Relaxed structures: Pm-3m KZnF3(110) on F-43m SiGe(110)

1 cell of KZnF3(110) on 1 of SiGe(110), with [001] along [1-10]; the film is strained by −3.1% and −3.1% in the plane and +3.0% along its normal. The learned potential PET-MAD placed the film on the substrate, for up to three pairs of terminations. DFT then relaxed up to 6 Å on each side of the interface, with the rest of the substrate held and the rest of the film rigid, and the same atoms of each slab alone.

The interface (21 F, 12 Ge, 2 H, 7 K, 12 Si and 7 Zn atoms), relaxed in r2SCAN+rVV10:
61
Lattice="3.9106 0 0 0 5.5305 0 0 0 57.6" pbc="T T F"
H 1.962 3.64 6.648
H 0.014 0.519 6.678
Si 0.007 1.399 7.885
Ge 1.963 2.748 7.9
Ge 0.007 0.002 9.82
Si 1.961 4.153 9.819
Si 0.003 1.384 11.773
Ge 1.959 2.767 11.775
Ge 0 0 13.729
Si 1.955 4.148 13.729
Si 0 1.383 15.684
Ge 1.955 2.765 15.684
Ge 0 0 17.639
Si 1.955 4.148 17.639
Si 0 1.383 19.595
Ge 1.955 2.765 19.595
Ge 0 0 21.55
Si 1.955 4.148 21.55
Si 0 1.383 23.505
Ge 1.955 2.765 23.505
Si 1.955 4.158 25.426
Ge 0 0.014 25.51
Ge 1.954 2.755 27.335
Si 3.91 1.369 27.528
Si 1.954 4.213 29.191
Ge 3.909 0.039 29.595
F 1.956 3.003 30.334
Zn 3.906 0.903 31.945
F 1.951 1.009 32.388
K 1.95 3.792 32.611
F 3.906 2.365 33.559
F 3.906 5.126 33.653
K 1.95 0.947 35.091
Zn 3.905 3.695 35.115
F 1.95 3.693 35.192
F 3.905 2.312 36.565
F 3.905 5.078 36.565
F 1.95 0.93 38.034
Zn 3.905 0.93 38.034
K 1.95 3.695 38.034
F 3.905 2.312 39.503
F 3.905 5.078 39.503
K 1.95 0.93 40.972
F 1.95 3.695 40.972
Zn 3.905 3.695 40.972
F 3.905 2.312 42.442
F 3.905 5.078 42.442
F 1.95 0.93 43.911
Zn 3.905 0.93 43.911
K 1.95 3.695 43.911
F 3.905 2.312 45.38
F 3.905 5.078 45.38
K 1.951 0.897 46.828
F 1.949 3.708 46.85
Zn 3.905 3.697 46.851
F 3.905 2.188 48.17
F 3.903 4.988 48.428
Zn 3.905 0.964 49.75
K 1.948 3.536 49.808
F 1.95 0.612 49.869
F 3.903 2.392 50.96

The strained slab of Pm-3m KZnF3(110) alone (21 F, 7 K and 7 Zn atoms), relaxed in r2SCAN+rVV10:
35
Lattice="3.9106 0 0 0 5.5305 0 0 0 33.6" pbc="T T F"
F 3.905 2.322 6.824
F 1.948 0.562 7.905
K 1.949 3.486 7.932
Zn 3.904 0.899 8.037
F 3.905 4.901 9.326
F 3.904 2.11 9.621
Zn 3.904 3.632 10.917
F 1.948 3.651 10.928
K 1.949 0.837 10.961
F 3.904 2.249 12.393
F 3.904 5.014 12.393
F 1.949 0.866 13.862
Zn 3.904 0.866 13.862
K 1.949 3.632 13.862
F 3.904 2.249 15.331
F 3.904 5.014 15.331
K 1.949 0.866 16.801
F 1.949 3.632 16.801
Zn 3.904 3.632 16.801
F 3.904 2.249 18.27
F 3.904 5.014 18.27
F 1.949 0.866 19.739
Zn 3.904 0.866 19.739
K 1.949 3.632 19.739
F 3.904 2.249 21.208
F 3.904 5.014 21.208
K 1.95 0.834 22.656
F 1.948 3.645 22.678
Zn 3.904 3.634 22.679
F 3.904 2.125 23.999
F 3.902 4.925 24.256
Zn 3.904 0.9 25.578
K 1.946 3.473 25.636
F 1.949 0.549 25.697
F 3.902 2.329 26.788
